Crystal record: Ti4InMgC2 (P-6m2)

This crystal was modelled from Ti4InAlC2 (P-6m2; itself a constructed crystal) by replacing Al by Mg.

The geometry is from r2SCAN (our DFT code, 500 eV cutoff) under symmetry constraints. Values from PBEsol (our DFT code) follow a separate relaxation.

Computing times, on virtual CPUs of a shared AMD EPYC server
Method | k-points | One run
r2SCAN (our DFT code) | 14×14×3 | 67 s on 1 CPU
PBEsol (our DFT code) | 14×14×3 | 34 s on 1 CPU
OFR2 (VASP) | 14×14×3 | not given
SCAN (VASP) | 14×14×3 | not given
HSE06 (our DFT code) | 11×11×3 | 56 s on 6 CPUs
One run is the wall time to compute the 8-atom cell from scratch, at fixed geometry with those k-points, plus any analysis of its bands, orbitals and charges, which differs between methods.

The formation energy's elemental references include diamond-cubic C. The resistivity is only the part that phonons cause in a perfect, ordered crystal, by the Boltzmann equation with harmonic phonons and no thermal expansion. In tests, half of 74 compounds measured 1.1 to 2 times r2SCAN's value, or 1.2 to 2.1 times PBEsol's, in part from their defects. A quarter measured more, carbides often several times as much, and a few about a third less than was computed. The mean over directions is the inverse of the mean conductivity, and is near a polycrystal's value.

The crystal is hexagonal (P-6m2). Its primitive cell in JSON:
{"lattice_angstrom": [[3.1117, 0.0, 0.0], [-1.5558, 2.6948, 0.0], [0.0, 0.0, 14.5459]], "species": ["C", "C", "Mg", "Ti", "Ti", "Ti", "Ti", "In"], "fractional": [[0.6667, 0.3333, 0.244], [0.6667, 0.3333, 0.756], [0.3333, 0.6667, 0.5], [0.0, 0.0, 0.321], [0.0, 0.0, 0.679], [0.3333, 0.6667, 0.1673], [0.3333, 0.6667, 0.8327], [0.0, 0.0, 0.0]]}

Formation energy (eV/atom): r2SCAN gives −0.697, PBEsol gives −0.635
Volume per atom (Å³): r2SCAN gives 15.25, PBEsol gives 14.92
Resistivity from phonons at 300 K (mean over directions), in μΩ cm: r2SCAN gives 17.7, PBEsol gives 19.2
Bulk modulus (GPa): PBEsol gives 118

It has no band gap in r2SCAN, and the states at the Fermi level are mainly Ti d. It has none in HSE06 either.

At 0 K, r2SCAN finds no imaginary vibration in a supercell of 400 atoms.